Relaxed structures from a DFT study of C on Si's site at the Frank partial of interstitial type in Si (Fd-3m)

They can include metastable forms and reference structures, such as a clean host or a free molecule. Learned potentials proposed many of the starting structures, and made any amorphous part.

The defect in the dipole's cell (CSi623, charge +2), relaxed in r2SCAN:
624
Lattice="20.0514 -20.3168 -0.0005 20.2121 20.3168 -0.0013 0 0 15.3992" pbc="T T T"
Si 25.36 -12.381 0.024
Si 18.65 -9.757 0.017
Si 14.115 -9.172 0.002
Si 20.899 -9.003 0.04
Si 14.136 -6.778 0.042
Si 25.559 6.785 0.042
Si 18.798 9.019 0.04
Si 25.578 9.176 0.002
Si 21.046 9.768 0.017
Si 14.33 12.41 0.023
Si 25.375 -10.035 0.062
Si 27.661 -9.504 0.105
Si 27.659 -7.116 0.124
Si 20.928 -6.651 0.08
Si 29.928 -6.548 0.142
Si 23.209 -5.958 0.102
Si 16.369 -5.901 0.068
Si 23.256 -3.583 0.141
Si 16.385 -3.52 0.119
Si 11.802 -2.819 0.12
Si 18.663 -2.737 0.131
Si 21.037 2.751 0.13
Si 27.88 2.851 0.132
Si 23.314 3.532 0.119
Si 16.452 3.605 0.142
Si 23.326 5.911 0.067
Si 16.493 5.982 0.102
Si 9.773 6.565 0.135
Si 18.774 6.668 0.081
Si 12.041 7.144 0.123
Si 12.034 9.529 0.107
Si 14.32 10.062 0.062
Si 29.933 -4.152 0.197
Si 25.547 -2.872 0.171
Si 18.717 -0.365 0.194
Si 20.995 0.379 0.194
Si 14.165 2.895 0.17
Si 9.758 4.163 0.18
Si 25.569 -0.456 0.26
Si 14.178 0.473 0.281
Si 11.916 -0.298 0.425
Si 27.829 0.345 0.452
Si 31.326 1.163 1.175
Si 8.299 -1.346 1.468
Si 33.617 1.144 1.533
Si 6.011 -1.138 1.593
Si 33.664 -1.118 1.55
Si 19.75 -19.147 1.748
Si 35.788 -1.945 1.687
Si 5.955 1.126 1.661
Si 3.845 1.961 1.735
Si 37.817 1.979 1.727
Si 22.084 18.346 1.726
Si 19.935 19.158 1.737
Si 17.56 -15.996 1.829
Si 6.385 -4.775 1.837
Si 8.503 -3.644 1.837
Si 31.169 3.497 1.753
Si 33.269 4.726 1.808
Si 19.935 15.211 1.849
Si 22.131 16.005 1.831
Si 24.116 -16.053 1.87
Si 19.755 -15.201 1.851
Si 26.44 -13.242 1.949
Si 19.752 -12.87 1.896
Si 15.25 -12.252 1.879
Si 21.987 -12.139 1.92
Si 15.269 -9.889 1.922
Si 10.807 -9.584 1.888
Si 17.497 -9.024 1.945
Si 10.858 -7.202 1.887
Si 33.306 -4.679 1.867
Si 35.615 -4.247 1.858
Si 6.363 4.746 1.901
Si 33.279 7.068 1.853
Si 28.833 7.206 1.887
Si 22.193 9.028 1.946
Si 28.885 9.586 1.892
Si 24.421 9.884 1.924
Si 17.704 12.152 1.918
Si 24.43 12.241 1.884
Si 19.941 12.88 1.894
Si 26.614 13.214 1.864
Si 13.243 13.295 1.93
Si 28.738 -10.428 2.033
Si 22.008 -9.803 1.963
Si 24.284 -9.175 1.989
Si 30.998 -7.483 2.049
Si 24.306 -6.812 2.026
Si 17.519 -6.66 1.988
Si 12.979 -6.038 1.97
Si 19.783 -5.88 2.008
Si 12.97 -3.6 2.035
Si 26.717 3.618 2.047
Si 19.915 5.892 2.009
Si 26.711 6.05 1.975
Si 22.176 6.667 1.989
Si 15.388 6.829 2.024
Si 8.696 7.505 2.044
Si 15.407 9.195 1.988
Si 17.685 9.817 1.962
Si 10.958 10.45 2.037
Si 26.586 -6.194 2.053
Si 26.617 -3.789 2.093
Si 19.818 -3.515 2.051
Si 28.89 -3.144 2.147
Si 22.109 -2.783 2.069
Si 15.23 -2.739 2.051
Si 22.15 -0.407 2.119
Si 17.575 0.422 2.126
Si 17.596 2.799 2.07
Si 24.467 2.752 2.053
Si 10.791 3.156 2.139
Si 19.884 3.528 2.051
Si 13.072 3.8 2.086
Si 13.107 6.209 2.051
Si 15.308 -0.342 2.178
Si 24.427 0.355 2.167
Si 28.793 -0.707 2.442
Si 10.879 0.715 2.425
Si 30.869 0.091 3.218
Si 8.825 -0.077 3.333
Si 5.034 -1.93 3.541
Si 32.521 -1.581 3.511
Si 34.598 1.929 3.497
Si 2.878 -1.159 3.64
Si 36.797 -1.147 3.621
Si 36.763 1.169 3.616
Si 7.156 1.594 3.581
Si 20.76 -18.341 3.676
Si 2.847 1.157 3.663
Si 29.982 4.099 3.734
Si 34.486 4.221 3.73
Si 18.894 18.354 3.652
Si 20.829 -15.998 3.771
Si 23.047 -15.257 3.798
Si 16.449 -15.239 3.752
Si 16.422 -12.915 3.801
Si 23.076 -12.941 3.843
Si 18.635 -12.102 3.823
Si 11.957 -10.249 3.81
Si 14.115 -9.175 3.849
Si 9.709 -6.549 3.802
Si 5.183 -4.222 3.753
Si 9.73 -4.156 3.787
Si 32.244 -3.864 3.813
Si 7.441 3.884 3.823
Si 29.999 6.51 3.775
Si 32.119 7.697 3.782
Si 27.739 10.241 3.817
Si 21.051 12.108 3.823
Si 27.786 12.608 3.796
Si 23.264 12.916 3.806
Si 16.612 12.958 3.836
Si 23.225 15.239 3.762
Si 16.635 15.273 3.787
Si 18.854 16.011 3.764
Si 25.358 -12.385 3.875
Si 25.371 -10.039 3.913
Si 18.645 -9.761 3.867
Si 20.893 -9.008 3.89
Si 14.137 -6.781 3.89
Si 20.92 -6.657 3.931
Si 16.37 -5.902 3.917
Si 23.326 5.91 3.918
Si 18.774 6.667 3.931
Si 25.558 6.787 3.896
Si 18.798 9.018 3.89
Si 25.577 9.178 3.854
Si 21.047 9.767 3.868
Si 14.319 10.068 3.905
Si 14.326 12.419 3.859
Si 27.659 -9.511 3.956
Si 27.651 -7.126 3.975
Si 29.919 -6.545 3.988
Si 23.199 -5.967 3.954
Si 29.93 -4.144 4.036
Si 23.242 -3.591 3.996
Si 16.386 -3.52 3.969
Si 25.527 -2.883 4.027
Si 11.802 -2.82 3.97
Si 18.665 -2.738 3.98
Si 18.722 -0.365 4.04
Si 21.002 0.378 4.039
Si 21.037 2.75 3.981
Si 27.891 2.816 3.971
Si 14.166 2.895 4.02
Si 23.313 3.53 3.971
Si 16.453 3.604 3.993
Si 9.757 4.163 4.03
Si 16.494 5.981 3.952
Si 9.772 6.565 3.984
Si 12.041 7.143 3.973
Si 12.034 9.529 3.957
Si 25.523 -0.463 4.137
Si 14.18 0.473 4.131
Si 11.918 -0.298 4.275
Si 27.776 0.31 4.297
Si 8.297 -1.347 5.32
Si 31.376 1.348 5.272
Si 6.009 -1.138 5.445
Si 33.718 -1.12 5.448
Si 33.657 1.144 5.42
Si 5.955 1.127 5.513
Si 19.723 -19.145 5.587
Si 35.828 -1.948 5.564
Si 3.844 1.96 5.589
Si 37.78 1.974 5.558
Si 22.069 18.349 5.568
Si 19.916 19.158 5.575
Si 24.114 -16.055 5.721
Si 17.547 -16 5.672
Si 19.745 -15.205 5.697
Si 13.077 -13.215 5.71
Si 19.747 -12.873 5.744
Si 15.259 -12.237 5.731
Si 10.809 -9.592 5.734
Si 10.86 -7.207 5.735
Si 6.384 -4.776 5.689
Si 33.323 -4.727 5.742
Si 35.622 -4.25 5.711
Si 8.503 -3.645 5.688
Si 31.184 3.639 5.668
Si 33.298 4.775 5.672
Si 28.85 7.176 5.719
Si 28.893 9.564 5.731
Si 24.43 12.242 5.736
Si 19.938 12.883 5.741
Si 26.614 13.213 5.717
Si 19.931 15.214 5.694
Si 22.127 16.008 5.678
Si 26.439 -13.244 5.799
Si 21.983 -12.142 5.77
Si 15.272 -9.879 5.773
Si 22.006 -9.805 5.813
Si 24.282 -9.177 5.84
Si 17.499 -9.019 5.796
Si 17.519 -6.657 5.839
Si 12.98 -6.041 5.819
Si 6.362 4.745 5.752
Si 26.719 6.037 5.819
Si 22.178 6.666 5.84
Si 22.194 9.028 5.797
Si 15.406 9.197 5.833
Si 17.684 9.818 5.81
Si 24.422 9.884 5.776
Si 17.702 12.154 5.764
Si 13.251 13.262 5.793
Si 28.736 -10.432 5.885
Si 30.996 -7.483 5.897
Si 24.304 -6.814 5.877
Si 26.585 -6.195 5.904
Si 19.781 -5.88 5.86
Si 26.621 -3.789 5.942
Si 12.971 -3.602 5.885
Si 19.815 -3.516 5.903
Si 22.102 -2.785 5.924
Si 15.232 -2.739 5.901
Si 24.468 2.747 5.902
Si 17.597 2.799 5.921
Si 19.885 3.527 5.903
Si 26.728 3.602 5.887
Si 13.072 3.801 5.936
Si 19.915 5.892 5.86
Si 13.106 6.21 5.901
Si 15.387 6.831 5.872
Si 8.695 7.502 5.895
Si 10.955 10.45 5.885
Si 28.899 -3.144 5.999
Si 22.13 -0.409 5.98
Si 15.312 -0.342 6.027
Si 17.581 0.422 5.976
Si 24.395 0.353 6.035
Si 10.792 3.156 5.989
Si 28.815 -0.71 6.287
Si 10.881 0.716 6.274
Si 8.828 -0.076 7.181
Si 30.862 0.094 7.172
Si 5.021 -1.927 7.389
Si 32.524 -1.581 7.375
Si 7.159 1.595 7.429
Si 34.628 1.934 7.372
Si 20.738 -18.342 7.52
Si 2.861 -1.158 7.488
Si 36.83 -1.144 7.491
Si 2.83 1.158 7.51
Si 36.785 1.171 7.484
Si 18.917 18.352 7.513
Si 20.82 -15.999 7.62
Si 23.042 -15.258 7.647
Si 16.458 -15.235 7.606
Si 5.178 -4.218 7.601
Si 9.731 -4.16 7.636
Si 29.965 4.148 7.626
Si 34.499 4.226 7.591
Si 29.989 6.54 7.648
Si 32.119 7.708 7.639
Si 27.792 12.594 7.643
Si 23.22 15.242 7.611
Si 16.641 15.269 7.638
Si 18.859 16.009 7.615
Si 16.425 -12.911 7.654
Si 23.073 -12.942 7.693
Si 25.356 -12.385 7.725
Si 18.638 -12.1 7.674
Si 11.956 -10.242 7.664
Si 18.646 -9.758 7.718
Si 14.116 -9.172 7.701
Si 20.895 -9.006 7.741
Si 14.137 -6.778 7.742
Si 9.711 -6.555 7.651
Si 32.248 -3.867 7.664
Si 7.441 3.884 7.673
Si 25.567 6.779 7.743
Si 18.796 9.02 7.739
Si 25.583 9.171 7.702
Si 21.045 9.769 7.717
Si 27.75 10.222 7.663
Si 21.048 12.111 7.672
Si 14.333 12.401 7.719
Si 23.261 12.919 7.655
Si 16.615 12.955 7.688
Si 25.37 -10.039 7.763
Si 27.658 -9.511 7.807
Si 27.653 -7.125 7.826
Si 20.922 -6.655 7.782
Si 29.921 -6.546 7.839
Si 23.202 -5.965 7.805
Si 16.37 -5.9 7.768
Si 23.248 -3.589 7.847
Si 16.386 -3.519 7.82
Si 11.802 -2.821 7.82
Si 18.665 -2.737 7.833
Si 21.039 2.75 7.832
Si 27.894 2.821 7.824
Si 23.318 3.529 7.822
Si 16.452 3.607 7.842
Si 23.331 5.909 7.768
Si 16.492 5.985 7.802
Si 9.773 6.565 7.835
Si 18.773 6.669 7.78
Si 12.041 7.144 7.823
Si 12.033 9.53 7.807
Si 14.322 10.056 7.76
Si 29.935 -4.146 7.89
Si 25.534 -2.88 7.878
Si 18.72 -0.364 7.897
Si 20.999 0.379 7.902
Si 14.166 2.895 7.87
Si 9.758 4.163 7.88
Si 25.528 -0.46 7.99
Si 14.18 0.472 7.979
Si 11.918 -0.299 8.124
Si 27.788 0.307 8.15
Si 8.296 -1.348 9.165
Si 31.362 1.335 9.22
Si 6.007 -1.138 9.289
Si 33.729 -1.119 9.301
Si 33.648 1.144 9.276
Si 19.728 -19.145 9.448
Si 35.837 -1.948 9.42
Si 5.953 1.127 9.358
Si 3.842 1.96 9.43
Si 37.787 1.976 9.427
Si 22.07 18.349 9.427
Si 19.918 19.159 9.442
Si 17.549 -15.998 9.53
Si 6.384 -4.777 9.533
Si 8.503 -3.645 9.535
Si 31.187 3.639 9.534
Si 33.3 4.777 9.528
Si 19.93 15.214 9.549
Si 22.126 16.007 9.531
Si 24.114 -16.054 9.568
Si 19.747 -15.203 9.551
Si 13.079 -13.213 9.563
Si 26.44 -13.242 9.649
Si 19.748 -12.871 9.596
Si 15.261 -12.236 9.584
Si 21.985 -12.139 9.621
Si 15.274 -9.878 9.624
Si 10.809 -9.591 9.591
Si 17.501 -9.018 9.647
Si 10.859 -7.207 9.588
Si 33.333 -4.73 9.588
Si 35.629 -4.251 9.56
Si 6.362 4.746 9.601
Si 28.851 7.18 9.596
Si 22.194 9.028 9.644
Si 28.893 9.566 9.595
Si 24.423 9.883 9.621
Si 17.702 12.154 9.618
Si 24.43 12.241 9.582
Si 19.938 12.882 9.594
Si 26.615 13.212 9.559
Si 13.254 13.261 9.644
Si 28.738 -10.428 9.736
Si 22.009 -9.803 9.663
Si 24.285 -9.173 9.69
Si 30.999 -7.478 9.75
Si 24.31 -6.809 9.727
Si 17.522 -6.655 9.69
Si 12.979 -6.041 9.67
Si 19.785 -5.877 9.711
Si 12.97 -3.602 9.736
Si 26.734 3.601 9.743
Si 19.915 5.893 9.708
Si 26.722 6.037 9.674
Si 22.177 6.666 9.687
Si 15.387 6.832 9.726
Si 8.695 7.504 9.745
Si 15.406 9.199 9.692
Si 17.684 9.818 9.662
Si 10.956 10.453 9.737
Si 26.591 -6.188 9.755
Si 26.631 -3.781 9.795
Si 19.821 -3.513 9.754
Si 22.112 -2.78 9.777
Si 15.229 -2.739 9.751
Si 22.149 -0.405 9.837
Si 17.574 0.422 9.827
Si 24.475 2.749 9.754
Si 17.595 2.8 9.77
Si 10.791 3.156 9.839
Si 19.884 3.529 9.751
Si 13.072 3.801 9.785
Si 13.106 6.21 9.751
Si 28.91 -3.139 9.857
Si 15.307 -0.342 9.878
Si 24.426 0.357 9.901
Si 10.879 0.715 10.123
Si 28.839 -0.708 10.159
Si 8.824 -0.077 11.028
Si 30.871 0.069 11.128
Si 5.033 -1.93 11.237
Si 32.548 -1.588 11.229
Si 34.609 1.942 11.224
Si 2.877 -1.159 11.338
Si 36.769 1.173 11.345
Si 7.155 1.594 11.277
Si 20.759 -18.339 11.369
Si 5.182 -4.222 11.449
Si 36.806 -1.144 11.36
Si 2.846 1.157 11.358
Si 18.901 18.355 11.374
Si 20.83 -15.996 11.469
Si 23.048 -15.254 11.497
Si 16.454 -15.233 11.462
Si 16.425 -12.91 11.507
Si 23.078 -12.938 11.542
Si 18.639 -12.098 11.525
Si 11.958 -10.247 11.518
Si 9.709 -6.55 11.5
Si 9.729 -4.156 11.485
Si 32.267 -3.869 11.511
Si 7.441 3.884 11.522
Si 29.988 4.113 11.505
Si 34.491 4.231 11.453
Si 30.003 6.518 11.518
Si 32.123 7.701 11.496
Si 27.74 10.24 11.512
Si 21.051 12.108 11.521
Si 27.786 12.607 11.491
Si 23.264 12.917 11.503
Si 16.613 12.957 11.541
Si 23.224 15.239 11.46
Si 16.637 15.272 11.494
Si 18.855 16.011 11.47
Si 25.36 -12.38 11.575
Si 25.376 -10.033 11.613
Si 18.649 -9.756 11.569
Si 14.116 -9.174 11.553
Si 20.899 -9.002 11.591
Si 14.136 -6.78 11.593
Si 20.929 -6.65 11.633
Si 16.369 -5.901 11.618
Si 23.327 5.911 11.617
Si 18.774 6.668 11.63
Si 25.561 6.783 11.591
Si 18.797 9.019 11.589
Si 25.579 9.175 11.55
Si 21.047 9.768 11.566
Si 14.319 10.069 11.616
Si 14.326 12.42 11.582
Si 27.663 -9.502 11.658
Si 27.663 -7.114 11.676
Si 29.929 -6.533 11.693
Si 23.211 -5.955 11.656
Si 23.263 -3.579 11.698
Si 16.385 -3.52 11.669
Si 25.555 -2.859 11.731
Si 11.801 -2.82 11.669
Si 18.663 -2.737 11.681
Si 18.716 -0.364 11.744
Si 20.994 0.379 11.746
Si 21.037 2.751 11.68
Si 27.909 2.815 11.676
Si 14.165 2.895 11.72
Si 23.314 3.531 11.668
Si 16.452 3.605 11.692
Si 9.758 4.163 11.729
Si 16.494 5.982 11.652
Si 9.773 6.565 11.684
Si 12.041 7.144 11.672
Si 12.034 9.53 11.657
Si 29.955 -4.127 11.75
Si 14.178 0.473 11.83
Si 25.589 -0.442 11.86
Si 11.916 -0.298 11.974
Si 27.889 0.318 12.067
Si 8.298 -1.346 13.016
Si 6.01 -1.138 13.141
Si 33.671 1.149 13.145
Si 33.704 -1.112 13.175
Si 5.955 1.126 13.21
Si 19.746 -19.145 13.289
Si 35.814 -1.948 13.299
Si 31.369 1.177 13.285
Si 3.846 1.961 13.284
Si 37.811 1.981 13.264
Si 22.082 18.347 13.272
Si 19.933 19.158 13.285
Si 24.116 -16.054 13.419
Si 17.562 -15.994 13.376
Si 19.757 -15.197 13.398
Si 13.069 -13.243 13.42
Si 19.756 -12.864 13.445
Si 15.253 -12.25 13.436
Si 10.807 -9.585 13.437
Si 10.858 -7.203 13.436
Si 6.384 -4.775 13.385
Si 35.62 -4.251 13.419
Si 8.503 -3.644 13.386
Si 31.163 3.539 13.432
Si 33.276 4.734 13.395
Si 28.836 7.202 13.43
Si 28.886 9.583 13.436
Si 24.43 12.241 13.433
Si 19.941 12.88 13.442
Si 26.613 13.215 13.412
Si 19.934 15.211 13.396
Si 22.13 16.005 13.379
Si 26.441 -13.242 13.498
Si 21.993 -12.13 13.47
Si 15.269 -9.888 13.475
Si 22.02 -9.791 13.512
Si 24.299 -9.155 13.539
Si 17.498 -9.023 13.496
Si 17.519 -6.659 13.539
Si 12.979 -6.039 13.519
Si 33.313 -4.683 13.47
Si 6.363 4.746 13.451
Si 26.715 6.043 13.52
Si 22.176 6.667 13.537
Si 22.193 9.028 13.495
Si 15.407 9.196 13.539
Si 17.685 9.817 13.511
Si 24.421 9.884 13.472
Si 17.704 12.153 13.467
Si 13.246 13.293 13.512
Si 28.739 -10.428 13.584
Si 30.999 -7.481 13.599
Si 24.333 -6.784 13.575
Si 26.622 -6.148 13.603
Si 19.782 -5.879 13.559
Si 26.687 -3.72 13.643
Si 12.97 -3.601 13.585
Si 19.817 -3.515 13.601
Si 22.107 -2.782 13.621
Si 15.229 -2.739 13.601
Si 17.596 2.799 13.62
Si 24.469 2.751 13.6
Si 19.884 3.529 13.601
Si 26.726 3.607 13.581
Si 13.072 3.801 13.635
Si 19.914 5.892 13.558
Si 13.107 6.21 13.6
Si 15.388 6.83 13.574
Si 8.696 7.504 13.594
Si 10.958 10.452 13.586
Si 28.992 -3.053 13.722
Si 22.138 -0.407 13.677
Si 15.307 -0.342 13.728
Si 17.575 0.422 13.676
Si 24.408 0.357 13.728
Si 10.791 3.156 13.688
Si 10.879 0.716 13.973
Si 29.156 -0.572 14.16
C 30.949 0.076 14.845
Si 8.826 -0.076 14.88
Si 32.332 -1.365 15.021
Si 5.032 -1.929 15.089
Si 7.157 1.594 15.129
Si 34.682 1.922 15.075
Si 20.756 -18.339 15.221
Si 2.875 -1.159 15.189
Si 36.848 -1.145 15.198
Si 2.844 1.158 15.21
Si 36.831 1.168 15.188
Si 18.93 18.344 15.216
Si 20.829 -15.996 15.32
Si 23.048 -15.255 15.346
Si 16.468 -15.233 15.307
Si 5.182 -4.22 15.301
Si 9.73 -4.156 15.335
Si 29.935 4.181 15.328
Si 34.518 4.213 15.293
Si 32.116 7.711 15.34
Si 27.787 12.606 15.342
Si 23.224 15.239 15.311
Si 16.64 15.269 15.343
Si 18.861 16.003 15.318
Si 16.43 -12.912 15.354
Si 23.078 -12.939 15.392
Si 18.642 -12.098 15.373
Si 11.956 -10.24 15.364
Si 9.709 -6.549 15.35
Si 32.211 -3.721 15.356
Si 7.441 3.884 15.372
Si 29.979 6.564 15.351
Si 27.74 10.239 15.363
Si 21.051 12.109 15.372
Si 23.264 12.917 15.354
Si 16.615 12.954 15.39
